Relaxed point defects in LaSiSbO6 (P-6c2)

Each is one defect in a periodic cell, named by the atoms that it adds and removes. Nearby atoms may have rearranged, and its site needn't be the most stable one. Unless it was free, the lattice is the bulk crystal's, which may come from another functional.

O in place of one Si atom (La8O49Sb8Si7, charge -3, atomic moments summing to 0.9 μB), loosely relaxed in r2SCAN:
72
Lattice="10.012 0 0 5.006 8.6707 0 0 0 10.4672" pbc="T T T"
Si 12.479 7.137 0.028
Si 7.483 7.41 0.007
O 9.243 1.44 0.851
O 6.643 2.698 0.903
O 1.849 0.076 1.005
O 4.276 1.705 1.002
O 11.578 6.006 1.032
O 8.969 7.284 0.998
O 11.934 8.564 1.021
O 4.653 4.237 1.119
O 6.618 6.243 1.097
O 13.923 6.973 1.116
O 1.767 2.906 1.152
O 9.154 4.544 1.172
O 9.197 2.228 1.972
La 5.04 0.033 2.549
La 7.423 4.362 2.532
La 2.592 4.363 2.554
La 5.083 8.503 2.648
O 11.486 2.767 4.123
O 9.342 4.181 4.114
O 8.959 7.098 4.145
O 9.214 1.529 4.223
O 4.176 1.69 4.155
O 6.491 2.684 4.162
O 4.455 4.214 4.226
O 11.666 5.992 4.167
O 6.629 6.055 4.213
O 13.987 7.032 4.243
O 11.911 8.499 4.18
O 6.909 8.568 4.166
Si 10.006 2.867 5.138
Sb 7.514 1.38 5.231
Sb 2.525 1.479 5.19
Si 5.051 2.877 5.249
Sb 9.985 5.753 5.154
Si 7.492 7.233 5.234
Si 12.511 7.162 5.264
Sb 5.019 5.747 5.352
O 10.875 1.713 6.198
O 8.555 2.75 6.174
O 10.596 4.196 6.175
O 11.019 7.05 6.249
O 8.127 8.575 6.241
O 5.841 1.619 6.256
O 3.562 2.758 6.268
O 5.734 4.177 6.302
O 13.317 5.936 6.31
O 8.362 6.035 6.25
O 6.036 7.147 6.304
O 13.117 8.51 6.308
La 9.953 8.6 7.843
La 10.032 0.278 7.94
La 12.27 4.178 7.966
La 7.821 4.286 7.951
O 8.413 2.237 8.84
O 1.321 1.902 8.94
O 10.232 4.624 8.941
O 3.147 0.013 9.433
O 5.777 1.623 9.354
O 8.213 6.206 9.432
O 3.692 2.955 9.474
O 5.833 4.278 9.45
O 13.312 5.859 9.506
O 11.024 7.166 9.465
O 5.943 7.27 9.464
O 13.207 8.357 9.451
Sb 7.498 1.342 10.237
Sb 2.518 1.65 10.425
Sb 5.046 5.805 10.431
Sb 9.895 5.795 10.432
Si 5.117 2.907 10.453

O in place of one Si atom (La8O49Sb8Si7, charge +1, atomic moments summing to 0.8 μB), loosely relaxed in r2SCAN:
72
Lattice="10.012 0 0 5.006 8.6707 0 0 0 10.4672" pbc="T T T"
Si 5.027 2.927 0.008
Si 7.483 7.213 0.008
Si 12.543 7.223 0.041
Sb 2.557 1.454 0.06
O 9.743 2.941 0.573
O 6.51 2.795 0.996
O 11.631 5.997 1.002
O 8.985 7.024 1.024
O 6.899 8.547 1.044
O 4.238 1.665 1.068
O 4.445 4.23 1.084
O 9.384 4.194 1.12
O 6.648 6.031 1.057
O 13.965 7.032 1.113
O 11.983 8.595 1.129
O 9.029 1.944 1.278
O 1.622 2.578 1.362
La 2.563 4.41 2.658
La 7.358 4.358 2.697
La 5.051 8.596 2.676
La 10.019 8.624 2.65
O 9.353 4.216 4.127
O 9.17 1.648 4.157
O 4.163 1.663 4.19
O 6.451 2.735 4.176
O 11.485 2.778 4.166
O 4.405 4.214 4.194
O 6.613 6.046 4.195
O 11.644 6.042 4.162
O 8.941 7.083 4.171
O 13.961 7.072 4.201
O 11.888 8.55 4.191
O 6.88 8.554 4.178
Sb 7.514 1.435 5.218
Sb 2.49 1.456 5.218
Si 5.002 2.868 5.247
Si 10.007 2.883 5.184
Sb 9.986 5.759 5.201
Si 7.489 7.229 5.237
Si 12.485 7.214 5.242
Sb 4.977 5.767 5.278
O 10.829 1.668 6.232
O 8.539 2.773 6.222
O 10.626 4.208 6.205
O 5.864 1.681 6.278
O 3.547 2.733 6.286
O 5.63 4.209 6.287
O 8.336 6.023 6.259
O 13.322 6.009 6.293
O 6.028 7.089 6.298
O 11.018 7.077 6.263
O 13.101 8.546 6.293
O 8.098 8.556 6.269
La 4.98 0.008 7.777
La 7.542 4.359 7.813
La 14.983 8.656 7.805
La 12.46 4.289 7.857
O 1.158 1.654 9.129
O 10.506 4.478 9.064
O 8.452 2.543 9.155
O 5.819 1.673 9.408
O 5.648 4.238 9.415
O 8.292 6.044 9.409
O 13.342 6.025 9.436
O 6.016 7.127 9.437
O 8.128 8.576 9.429
O 3.555 2.813 9.514
O 11.075 7.273 9.461
O 13.253 8.551 9.537
Sb 10.039 5.827 10.305
Sb 7.462 1.429 10.431
Sb 5.002 5.781 10.454

O in place of one Sb atom (La8O49Sb7Si8, charge +1, atomic moments summing to 3.4 μB), loosely relaxed in r2SCAN:
72
Lattice="10.012 0 0 5.006 8.6707 0 0 0 10.4672" pbc="T T T"
Sb 4.969 5.78 0.018
Si 7.501 7.182 0.004
Si 12.515 7.24 0.007
Si 5.018 2.904 0.099
O 11.607 2.82 0.774
O 9.221 1.708 0.984
O 9.5 4.189 1.029
O 6.671 5.982 1.039
O 13.981 7.116 1.049
O 6.514 2.782 1.075
O 4.433 4.261 1.139
O 11.678 6.034 1.055
O 8.954 7.019 1.075
O 6.877 8.408 1.082
O 11.929 8.575 1.076
O 4.379 1.771 1.251
La 9.972 0.024 2.631
La 2.513 4.332 2.647
La 10.008 8.586 2.65
La 7.561 4.336 2.661
O 11.492 2.704 4.139
O 4.193 1.637 4.233
O 9.14 1.704 4.153
O 6.46 2.787 4.212
O 4.332 4.196 4.219
O 9.446 4.212 4.165
O 6.653 5.973 4.185
O 11.676 6.043 4.181
O 8.964 7.033 4.182
O 13.977 7.101 4.185
O 6.898 8.511 4.161
O 11.895 8.572 4.195
Sb 2.508 1.394 5.225
Sb 7.508 1.465 5.238
Si 10.032 2.866 5.208
Sb 4.986 5.765 5.22
Sb 10.033 5.759 5.243
Si 7.512 7.18 5.226
Si 12.513 7.241 5.238
Si 4.989 2.871 5.257
O 10.837 1.631 6.225
O 10.69 4.191 6.245
O 5.878 1.714 6.323
O 3.526 2.705 6.319
O 8.564 2.784 6.26
O 5.575 4.221 6.3
O 8.359 5.965 6.272
O 13.36 6.046 6.292
O 6.057 7.049 6.273
O 11.049 7.091 6.289
O 8.131 8.507 6.273
O 13.126 8.572 6.285
La 5.031 0.018 7.836
La 7.455 4.335 7.799
La 12.506 4.335 7.819
La 5.014 8.594 7.815
O 10.65 1.775 9.214
O 10.577 4.279 9.325
O 8.499 2.784 9.384
O 5.502 4.182 9.425
O 8.354 6.032 9.396
O 13.33 6.022 9.433
O 6.034 7.037 9.424
O 11.044 7.135 9.438
O 8.163 8.356 9.374
O 13.116 8.567 9.404
O 5.8 1.7 9.476
O 3.407 2.815 9.683
Si 9.999 2.913 10.355
Sb 7.51 1.437 10.465
O 2.499 2.001 10.463
Sb 10.038 5.796 10.455

O in place of one Sb atom (La8O49Sb7Si8, charge -1, atomic moments summing to 1.8 μB), loosely relaxed in r2SCAN:
72
Lattice="10.012 0 0 5.006 8.6707 0 0 0 10.4672" pbc="T T T"
Sb 4.962 5.708 0.006
Si 10.096 3.012 0.111
Si 12.51 7.225 0.05
Si 7.368 7.281 0.06
O 4.482 1.579 0.864
O 9.208 4.352 0.936
O 6.585 2.787 0.959
O 4.42 4.118 0.994
O 6.658 5.939 1.012
O 8.895 7.209 0.993
O 9.252 1.757 1.082
O 11.418 3.064 1.088
O 11.542 6.121 1.081
O 13.935 6.96 1.125
O 12.008 8.614 1.083
O 6.707 8.391 1.157
La 12.49 4.299 2.518
La 4.996 0.022 2.551
La 7.484 4.32 2.625
La 14.972 8.657 2.611
O 4.128 1.656 4.166
O 9.164 1.687 4.213
O 6.456 2.701 4.168
O 11.457 2.769 4.223
O 4.394 4.184 4.194
O 9.369 4.23 4.206
O 6.63 6.007 4.2
O 11.66 5.995 4.236
O 8.943 7.094 4.195
O 13.966 7.061 4.24
O 6.829 8.538 4.227
O 11.902 8.527 4.193
Sb 2.474 1.433 5.229
Sb 7.502 1.407 5.238
Si 4.997 2.853 5.218
Si 7.478 7.207 5.239
Si 9.994 2.9 5.253
Sb 4.977 5.731 5.264
Sb 9.998 5.794 5.258
Si 12.496 7.193 5.269
O 5.822 1.631 6.254
O 10.847 1.698 6.319
O 3.544 2.722 6.273
O 8.51 2.745 6.289
O 5.654 4.173 6.283
O 10.583 4.225 6.319
O 8.319 6 6.28
O 13.335 5.972 6.334
O 6.022 7.052 6.309
O 11.011 7.131 6.31
O 8.088 8.548 6.304
O 13.138 8.536 6.305
La 5.02 8.627 7.842
La 4.916 0.132 7.922
La 2.494 4.225 7.926
La 7.569 4.316 7.88
O 3.813 2.695 9.23
O 6.114 1.73 9.265
O 8.328 6.277 9.317
O 2.713 0.061 9.389
O 1.021 1.704 9.425
O 8.774 2.671 9.361
O 5.7 4.245 9.372
O 10.59 4.335 9.392
O 5.928 7.067 9.443
O 11.04 7.239 9.45
O 13.274 5.949 9.479
O 13.274 8.495 9.492
O 2.197 1.226 10.107
Sb 7.654 1.448 10.442
Si 5.083 2.827 10.359
Sb 9.943 5.899 10.419

O in place of one Sb atom (La8O49Sb7Si8, charge -3), loosely relaxed in r2SCAN:
72
Lattice="10.012 0 0 5.006 8.6707 0 0 0 10.4672" pbc="T T T"
Sb 7.297 1.437 0.043
Sb 5.107 5.92 0.001
Si 7.699 7.261 0.201
O 2.473 1.791 0.304
O 11.847 5.862 0.902
O 11.647 8.445 0.927
O 3.74 2.051 0.983
O 4.353 4.409 0.984
O 13.987 7.263 0.959
O 8.948 1.62 1.114
O 11.419 2.463 1.105
O 6.18 2.668 1.124
O 9.565 4.019 1.12
O 6.684 5.958 1.145
O 9.125 6.683 1.255
O 7.311 8.3 1.523
La 4.58 0.057 2.368
La 0.245 0.071 2.46
La 2.549 4.248 2.546
La 7.551 4.282 2.541
O 4.109 1.727 4.15
O 9.156 1.71 4.142
O 6.466 2.785 4.146
O 4.415 4.253 4.123
O 11.718 5.974 4.131
O 14.049 7.139 4.102
O 11.856 8.54 4.119
O 11.453 2.745 4.172
O 9.373 4.257 4.16
O 6.748 6.017 4.196
O 9.004 7.171 4.23
O 6.904 8.573 4.274
Si 12.546 7.246 5.144
Sb 7.472 1.416 5.162
Si 5.007 2.911 5.205
Si 9.973 2.887 5.214
Sb 5.046 5.815 5.174
Sb 10.053 5.804 5.197
Sb 2.494 1.477 5.288
Si 7.552 7.244 5.283
O 5.819 1.688 6.224
O 3.526 2.847 6.224
O 8.503 2.75 6.235
O 5.64 4.245 6.231
O 10.593 4.216 6.244
O 13.402 6.052 6.19
O 11.104 7.081 6.24
O 13.162 8.567 6.2
O 10.822 1.695 6.28
O 8.421 6.059 6.307
O 6.091 7.066 6.303
O 8.131 8.601 6.356
La 7.539 4.331 7.86
La 12.509 4.438 7.878
La 9.944 8.618 8.024
La 14.978 8.661 7.951
O 3.662 3.216 9.172
O 13.576 6.228 9.275
O 11.113 6.811 9.294
O 12.889 8.627 9.336
O 10.476 1.462 9.437
O 5.702 1.786 9.403
O 10.61 3.997 9.401
O 8.336 2.81 9.547
O 5.826 4.367 9.494
O 8.39 5.824 9.528
O 6.239 7.27 9.603
O 8.608 8.32 9.739
Si 4.845 3.07 10.311
Si 9.934 2.673 10.417
Si 12.509 7.211 10.375
Sb 10.09 5.567 10.457

O in place of one Sb atom (La8O49Sb7Si8, charge -5), loosely relaxed in r2SCAN:
72
Lattice="10.012 0 0 5.006 8.6707 0 0 0 10.4672" pbc="T T T"
Sb 10.063 5.643 0.007
Si 4.919 3.002 0.149
Si 7.669 7.436 0.149
Si 10.03 2.763 0.227
O 14.039 7.286 0.948
O 11.73 8.495 0.919
O 6.528 2.804 1.047
O 11.82 5.885 0.964
O 8.981 1.593 1.053
O 9.26 4.164 1.061
O 6.785 6.121 1.066
O 9.13 6.904 1.125
O 4.672 4.499 1.198
O 4.177 2.109 1.392
O 7.3 8.521 1.386
O 11.146 2.579 1.47
La 0.324 0.204 2.41
La 4.663 0.164 2.385
La 2.644 3.938 2.367
La 7.44 4.37 2.574
O 9.108 1.704 4.075
O 9.354 4.21 4.148
O 11.801 8.524 4.134
O 11.489 2.741 4.219
O 6.422 2.763 4.178
O 4.351 4.191 4.241
O 11.695 5.941 4.162
O 6.637 5.999 4.217
O 8.948 7.072 4.188
O 13.993 7.12 4.172
O 6.925 8.536 4.239
O 4.114 1.684 4.262
Sb 7.464 1.391 5.148
Si 9.96 2.856 5.166
Sb 4.953 5.788 5.245
Sb 10.035 5.751 5.19
Si 12.492 7.194 5.167
Sb 2.474 1.423 5.311
Si 4.989 2.888 5.28
Si 7.514 7.188 5.261
O 10.716 1.554 6.114
O 8.496 2.713 6.203
O 11.023 7.083 6.237
O 13.113 8.545 6.214
O 5.846 1.683 6.28
O 5.607 4.224 6.303
O 10.565 4.16 6.265
O 8.362 5.983 6.265
O 13.319 6.004 6.274
O 6.042 7.064 6.312
O 8.114 8.527 6.338
O 3.521 2.723 6.364
La 10.001 0.077 7.914
La 7.564 4.295 7.885
La 9.955 8.614 7.998
La 2.511 4.193 8.067
O 1.27 1.858 8.419
O 11.128 6.862 9.331
O 12.964 8.58 9.306
O 8.51 2.669 9.37
O 8.487 5.846 9.365
O 13.54 6.131 9.354
O 5.689 1.77 9.493
O 5.827 4.384 9.463
O 6.217 7.317 9.524
O 3.599 3.233 9.646
O 10.708 4.006 9.624
O 8.512 8.402 9.566
O 10.789 1.468 9.76
Sb 7.389 1.439 10.415
Sb 5.158 5.935 10.446
Si 12.538 7.194 10.414

O in place of one Sb atom (La8O49Sb7Si8, charge +2, atomic moments summing to 0.9 μB), loosely relaxed in r2SCAN:
72
Lattice="10.012 0 0 5.006 8.6707 0 0 0 10.4672" pbc="T T T"
O 2.508 2.057 0.049
Si 5.047 2.935 0.125
O 11.628 2.822 0.802
O 9.259 1.641 0.895
O 9.513 4.147 1.043
O 11.727 5.987 1.014
O 13.994 7.149 1.003
O 11.898 8.547 1.041
O 6.505 2.749 1.113
O 4.451 4.289 1.14
O 6.673 6.035 1.06
O 8.999 6.986 1.084
O 6.894 8.381 1.057
O 4.323 1.818 1.27
La 10.004 -0.001 2.643
La 2.534 4.356 2.687
La 7.563 4.363 2.686
La 9.997 8.586 2.659
O 4.181 1.646 4.246
O 9.16 1.694 4.157
O 11.491 2.708 4.171
O 6.46 2.792 4.207
O 4.339 4.195 4.214
O 9.443 4.216 4.162
O 6.656 5.993 4.172
O 11.674 6.04 4.172
O 8.96 7.049 4.182
O 13.978 7.085 4.157
O 6.888 8.526 4.196
O 11.896 8.576 4.174
Sb 7.51 1.467 5.225
Si 10.027 2.874 5.222
Sb 4.994 5.767 5.206
Sb 10.028 5.767 5.235
Si 7.514 7.196 5.233
Si 12.512 7.248 5.212
Sb 2.506 1.408 5.258
Si 4.992 2.869 5.261
O 5.879 1.707 6.313
O 10.841 1.652 6.285
O 3.532 2.72 6.339
O 8.559 2.787 6.258
O 5.568 4.226 6.298
O 10.68 4.207 6.253
O 8.363 5.984 6.267
O 13.371 6.061 6.273
O 6.061 7.035 6.272
O 11.058 7.088 6.275
O 8.13 8.514 6.298
O 13.13 8.571 6.256
La 5.045 0.007 7.824
La 7.438 4.364 7.782
La 12.512 4.402 7.766
La 4.977 8.537 7.78
O 10.624 1.702 9.296
O 10.581 4.184 9.326
O 8.385 2.853 9.45
O 5.501 4.168 9.438
O 8.385 6.004 9.408
O 13.37 6.043 9.388
O 6.079 7.007 9.371
O 11.059 7.069 9.401
O 8.195 8.384 9.417
O 13.075 8.575 9.361
O 5.734 1.693 9.509
O 3.353 2.862 9.731
Si 9.901 2.92 10.345
Sb 7.464 1.416 10.442
Si 12.522 7.226 10.443
Sb 4.99 5.8 10.462
Sb 10.063 5.757 10.462
Si 7.539 7.166 10.464

O in place of one Sb atom (La8O49Sb7Si8, charge -2, atomic moments summing to 0.9 μB), loosely relaxed in r2SCAN:
72
Lattice="10.012 0 0 5.006 8.6707 0 0 0 10.4672" pbc="T T T"
Sb 7.33 1.439 0.041
Sb 5.086 5.9 0.005
Si 7.685 7.25 0.076
O 2.523 1.682 0.444
O 11.826 5.888 0.928
O 4.384 4.382 1.033
O 13.988 7.246 0.97
O 11.697 8.465 0.962
O 9.004 1.625 1.088
O 3.796 1.981 1.082
O 1.502 2.53 1.066
O 6.218 2.666 1.138
O 9.605 4.026 1.116
O 6.681 6.036 1.143
O 9.11 6.785 1.204
O 7.221 8.374 1.338
La 4.763 0.012 2.48
La 0.119 0.057 2.523
La 2.553 4.301 2.583
La 7.547 4.303 2.55
O 9.147 1.705 4.139
O 4.404 4.253 4.147
O 11.696 5.999 4.136
O 14.017 7.133 4.111
O 11.837 8.559 4.123
O 4.136 1.721 4.152
O 11.456 2.744 4.15
O 6.472 2.805 4.162
O 9.374 4.246 4.162
O 6.719 6.012 4.184
O 8.997 7.131 4.2
O 6.918 8.565 4.203
Sb 7.475 1.433 5.18
Sb 2.498 1.466 5.25
Si 5.005 2.916 5.217
Si 9.986 2.883 5.21
Sb 5.027 5.818 5.193
Sb 10.042 5.788 5.213
Si 12.522 7.247 5.168
Si 7.538 7.239 5.252
O 5.829 1.707 6.24
O 10.831 1.68 6.249
O 3.526 2.817 6.232
O 8.522 2.753 6.242
O 10.617 4.209 6.243
O 13.379 6.05 6.207
O 11.078 7.092 6.241
O 13.145 8.568 6.202
O 5.62 4.253 6.258
O 8.397 6.047 6.292
O 6.078 7.094 6.272
O 8.136 8.587 6.298
La 9.995 0.014 7.94
La 7.525 4.333 7.855
La 12.529 4.377 7.895
La 9.948 8.643 7.981
O 3.586 3.125 9.306
O 13.53 6.18 9.308
O 11.09 6.866 9.325
O 10.544 1.5 9.416
O 5.706 1.765 9.436
O 10.596 4.042 9.375
O 12.925 8.621 9.352
O 8.354 2.812 9.533
O 5.778 4.333 9.496
O 8.37 5.817 9.545
O 6.2 7.2 9.517
O 8.515 8.337 9.598
Si 9.95 2.697 10.372
Si 4.863 3.042 10.356
Si 12.508 7.212 10.382
Sb 10.088 5.596 10.464

O in place of one Sb atom (La8O49Sb7Si8, charge -4, atomic moments summing to 0.9 μB), loosely relaxed in r2SCAN:
72
Lattice="10.012 0 0 5.006 8.6707 0 0 0 10.4672" pbc="T T T"
Si 4.915 3.009 0.128
Si 9.976 2.841 0.232
Si 7.686 7.453 0.154
O 11.85 5.888 0.926
O 14.054 7.292 0.948
O 11.75 8.502 0.909
O 6.529 2.823 1.044
O 8.992 1.625 1.064
O 9.302 4.223 1.079
O 6.814 6.108 1.057
O 9.158 6.95 1.102
O 4.635 4.5 1.18
O 11.185 2.583 1.345
O 4.183 2.098 1.352
O 7.258 8.523 1.374
La 0.298 0.189 2.44
La 4.691 0.182 2.399
La 2.618 3.931 2.37
La 7.449 4.364 2.589
O 9.114 1.679 4.135
O 11.808 8.519 4.13
O 6.4 2.745 4.171
O 11.447 2.697 4.247
O 4.321 4.162 4.229
O 9.341 4.195 4.17
O 11.693 5.927 4.158
O 6.633 5.989 4.202
O 8.937 7.076 4.189
O 13.989 7.106 4.161
O 4.077 1.663 4.277
O 6.872 8.527 4.282
Si 12.483 7.189 5.148
Sb 7.444 1.389 5.158
Si 9.939 2.855 5.217
Sb 10.031 5.747 5.187
Sb 4.945 5.754 5.206
Si 4.965 2.863 5.28
Si 7.509 7.176 5.257
Sb 2.445 1.412 5.351
O 8.463 2.716 6.232
O 11.027 7.077 6.231
O 13.111 8.532 6.216
O 10.714 1.587 6.257
O 5.823 1.661 6.277
O 5.584 4.208 6.291
O 10.556 4.169 6.287
O 8.353 5.977 6.258
O 13.337 6.023 6.279
O 6.029 7.01 6.312
O 3.498 2.718 6.382
O 8.084 8.509 6.36
La 4.942 8.531 7.824
La 7.553 4.322 7.882
La 2.545 4.282 8.032
La 9.945 8.621 7.982
O 1.504 1.698 8.644
O 8.508 5.883 9.348
O 3.577 6.185 9.317
O 11.169 6.891 9.307
O 13.014 8.614 9.309
O 8.547 2.728 9.44
O 5.72 1.787 9.468
O 5.829 4.396 9.464
O 6.225 7.321 9.517
O 10.662 1.451 9.648
O 3.611 3.242 9.597
O 10.702 4.018 9.582
O 8.504 8.442 9.575
Sb 7.396 1.455 10.424
Sb 10.088 5.683 10.445
Si 12.566 7.217 10.405
Sb 5.179 5.941 10.46

La in place of one O atom (La9O47Sb8Si8, charge +1), loosely relaxed in r2SCAN:
72
Lattice="10.012 0 0 5.006 8.6707 0 0 0 10.4672" pbc="T T T"
Si 5.046 2.858 0.028
Sb 5.147 5.771 0.009
Si 12.662 7.062 0.044
Sb 2.576 1.476 0.064
Si 10.153 2.711 0.229
Sb 10.162 5.847 0.438
O 9.173 1.376 0.893
O 9.095 7.567 0.886
O 6.628 2.661 0.966
O 6.931 5.966 0.952
O 4.157 7.076 1.049
O 6.87 8.559 0.988
O 11.974 8.412 1.059
O 4.169 1.814 1.177
O 4.684 4.241 1.153
O 11.99 5.922 1.194
O 11.492 2.623 1.273
La 9.998 0.039 2.62
La 5.057 0.136 2.64
La 2.669 4.222 2.675
La 7.356 4.236 2.832
O 9.027 1.78 4.147
O 9.333 4.325 4.107
O 11.756 6.017 4.149
O 8.983 7.197 4.118
O 3.986 1.775 4.178
O 6.324 2.672 4.193
O 11.361 2.789 4.187
O 4.45 4.274 4.167
O 14.015 7.159 4.22
O 6.798 8.573 4.244
O 11.91 8.552 4.206
O 6.709 5.993 4.286
Sb 10.077 5.858 5.107
Si 9.904 2.958 5.184
Si 7.534 7.325 5.222
Sb 7.426 1.435 5.292
Sb 2.369 1.506 5.283
Si 4.874 2.852 5.272
Sb 4.962 5.827 5.254
Si 12.546 7.256 5.251
O 8.395 2.922 6.157
O 10.514 4.293 6.23
O 8.511 6.256 6.247
O 11.088 7.108 6.24
O 5.721 1.635 6.287
O 10.693 1.75 6.278
O 3.403 2.847 6.282
O 5.473 4.194 6.287
O 13.346 6.049 6.301
O 8.06 8.646 6.296
O 13.157 8.6 6.307
O 6.105 6.988 6.375
La 7.364 4.671 7.303
La 10.02 0.088 7.93
La 9.954 8.412 7.942
La 12.331 4.388 7.97
O 8.328 2.246 8.916
O 8.527 6.351 9.239
O 3.027 0.068 9.291
O 5.726 4.148 9.413
O 6.113 7.068 9.384
O 13.164 8.297 9.368
O 5.68 1.485 9.529
O 10.93 1.722 9.503
O 3.476 5.846 9.494
O 3.535 2.899 9.57
O 10.586 4.148 9.591
O 11.186 6.857 9.553
La 8.05 4.216 10.039
Sb 7.481 1.18 10.32
Si 7.635 7.372 10.359

La in place of one O atom (La9O47Sb8Si8, charge +3), loosely relaxed in r2SCAN:
72
Lattice="10.012 0 0 5.006 8.6707 0 0 0 10.4672" pbc="T T T"
Si 5.086 2.939 0.008
Si 12.77 7.159 0.006
La 8.097 4.278 0.314
Sb 10.314 5.968 0.522
O 9.203 1.849 0.837
O 11.459 2.76 0.845
O 4.263 7.26 0.94
O 1.923 0.017 0.96
O 9.143 7.552 1.017
O 4.168 1.904 1.133
O 6.566 2.633 1.055
O 4.706 4.332 1.118
O 12.202 5.974 1.149
O 6.878 6.115 1.104
O 12.065 8.483 1.069
La 10.036 0.08 2.626
La 2.63 4.141 2.623
La 5.014 0.22 2.717
La 6.888 4.247 3.136
O 8.95 1.66 4.127
O 6.208 2.404 4.146
O 11.261 2.755 4.14
O 4.529 4.249 4.129
O 9.136 4.247 4.086
O 3.886 1.81 4.194
O 11.679 5.863 4.151
O 6.627 6.136 4.25
O 13.964 7.079 4.237
O 8.96 7.225 4.186
O 11.812 8.4 4.23
O 6.773 8.6 4.265
Si 9.795 2.879 5.143
Sb 9.956 5.768 5.085
Si 12.474 7.103 5.225
Sb 7.374 1.278 5.283
Sb 2.304 1.526 5.309
Si 4.854 2.81 5.312
Sb 4.967 5.799 5.306
Si 7.504 7.339 5.261
O 10.612 1.694 6.243
O 8.308 2.761 6.152
O 5.666 4.146 6.203
O 10.367 4.2 6.221
O 5.669 1.572 6.304
O 3.379 2.902 6.289
O 13.325 5.929 6.307
O 8.389 6.163 6.254
O 11.047 6.914 6.273
O 13.045 8.46 6.336
O 8.014 8.66 6.34
O 6.059 7.002 6.386
La 7.596 4.447 7.549
La 10.032 8.46 7.835
La 5.017 8.569 7.782
La 12.292 4.458 7.916
O 1.102 1.616 9.131
O 8.53 2.505 9.136
O 13.196 8.452 9.34
O 3.59 5.98 9.386
O 6.242 7.138 9.4
O 8.273 8.669 9.363
O 5.781 1.614 9.461
O 3.639 2.973 9.466
O 10.304 4.121 9.527
O 5.967 4.227 9.511
O 8.518 6.139 9.53
O 11.252 6.898 9.554
Si 10.194 2.566 10.089
Sb 7.484 1.264 10.341
Sb 2.673 1.517 10.407
Sb 5.213 5.868 10.45
Si 7.693 7.398 10.452

La in place of one O atom (La9O47Sb8Si8, charge +5), loosely relaxed in r2SCAN:
72
Lattice="10.012 0 0 5.006 8.6707 0 0 0 10.4672" pbc="T T T"
Si 5.166 2.849 0.015
Si 7.543 7.315 0.03
La 8.13 4.285 0.613
O 11.583 2.73 0.929
O 11.796 5.992 0.899
O 9.284 1.843 0.974
O 12.026 8.455 1.003
O 4.338 1.694 1.072
O 6.656 2.638 1.078
O 4.61 4.186 1.072
O 6.771 6.053 1.108
O 4.103 6.976 1.102
O 9.073 6.985 1.096
O 7.002 8.615 1.051
La 2.563 4.337 2.617
La 5.027 0.066 2.72
La 5.004 8.637 2.677
La 6.938 4.333 3.362
O 9.226 4.272 4.039
O 9.077 1.67 4.141
O 6.247 2.417 4.091
O 4.448 4.231 4.125
O 11.564 5.986 4.128
O 3.973 1.709 4.216
O 11.366 2.864 4.168
O 6.415 6.281 4.163
O 13.846 7.073 4.239
O 8.831 7.22 4.173
O 11.824 8.486 4.21
O 6.716 8.656 4.271
Si 9.882 2.943 5.143
Sb 9.882 5.831 5.121
Sb 7.464 1.329 5.241
Si 4.896 2.818 5.238
Si 12.384 7.164 5.239
Sb 2.342 1.543 5.263
Sb 4.848 5.814 5.311
Si 7.386 7.343 5.254
O 8.375 2.821 6.111
O 5.697 4.2 6.108
O 10.391 4.291 6.245
O 8.212 6.064 6.166
O 10.922 7.076 6.233
O 5.796 1.71 6.289
O 10.709 1.817 6.282
O 3.473 2.845 6.294
O 13.191 5.912 6.3
O 13.041 8.495 6.342
O 5.952 7.026 6.371
O 7.926 8.644 6.356
La 7.534 4.359 7.603
La 4.968 0.078 7.69
La 12.386 4.284 7.819
La 5.075 8.651 7.752
O 1.168 1.705 9.201
O 11.364 7.203 9.161
O 8.674 2.614 9.296
O 5.963 1.634 9.418
O 3.74 2.808 9.42
O 3.51 5.926 9.389
O 8.454 6.021 9.425
O 6.156 7.101 9.464
O 8.342 8.515 9.495
O 13.478 8.472 9.501
O 6.044 4.193 9.578
O 10.33 4.258 9.857
Si 10.272 2.582 10.255
Sb 10.245 6.202 10.262
Sb 7.603 1.278 10.385
Sb 2.747 1.448 10.463
Sb 5.126 5.743 10.455
Si 12.792 7.174 10.464

La in place of one O atom (La9O47Sb8Si8, charge -1), loosely relaxed in r2SCAN:
72
Lattice="10.012 0 0 5.006 8.6707 0 0 0 10.4672" pbc="T T T"
Si 12.487 7.089 0.016
Sb 2.49 1.516 0.094
Si 4.927 2.94 0.115
Sb 9.989 5.762 0.133
Si 10.003 2.501 0.765
O 9.009 7.426 0.859
O 4.346 4.364 1.025
O 11.771 5.869 1.044
O 6.711 6.021 0.957
O 13.969 7.03 1.033
O 11.833 8.39 1.036
O 6.903 8.576 1.03
O 4.062 1.842 1.215
O 6.295 2.995 1.263
O 11.549 2.717 1.403
O 9.381 1.174 1.471
La 5.036 0.095 2.543
La 2.723 4.369 2.681
La 5.195 8.28 2.744
La 7.187 4.421 2.914
O 9.395 4.213 3.961
O 8.986 7.168 4.022
O 6.556 2.605 4.149
O 2.009 0.055 4.239
O 9.36 1.493 4.18
O 4.231 1.78 4.223
O 11.588 2.856 4.231
O 4.692 4.27 4.207
O 11.725 5.957 4.15
O 6.58 6.273 4.181
O 11.937 8.438 4.158
O 13.964 6.94 4.283
Sb 10.002 5.823 5.014
Si 10.071 2.864 5.06
Sb 7.606 1.288 5.153
Si 7.526 7.394 5.232
Sb 2.626 1.574 5.319
Si 5.163 2.874 5.293
Si 12.525 7.124 5.273
Sb 5.068 5.804 5.446
O 8.615 2.713 5.98
O 10.448 4.28 6.146
O 8.363 6.134 6.073
O 11.035 7.027 6.221
O 5.963 1.621 6.26
O 3.698 2.878 6.337
O 5.917 4.22 6.257
O 6.067 7.253 6.324
O 13.164 8.457 6.289
O 8.257 8.63 6.287
O 10.987 1.847 6.353
O 13.339 5.901 6.352
La 8.131 4.313 7.452
La 12.23 4.344 7.938
La 10.072 8.648 7.946
La 9.894 0.338 7.957
O 8.262 2.259 8.513
O 10.178 4.49 8.93
O 2.99 0.104 9.3
O 8.231 6.251 9.271
O 5.612 4.209 9.418
O 13.314 5.909 9.389
O 5.926 7.281 9.43
O 13.081 8.341 9.384
O 11.034 7.001 9.464
O 5.621 1.615 9.646
O 3.421 2.907 9.559
O 10.735 1.827 9.758
La 7.826 4.017 10.256
Si 7.517 7.379 10.342
Sb 7.53 1.242 10.402
Sb 4.989 5.844 10.356
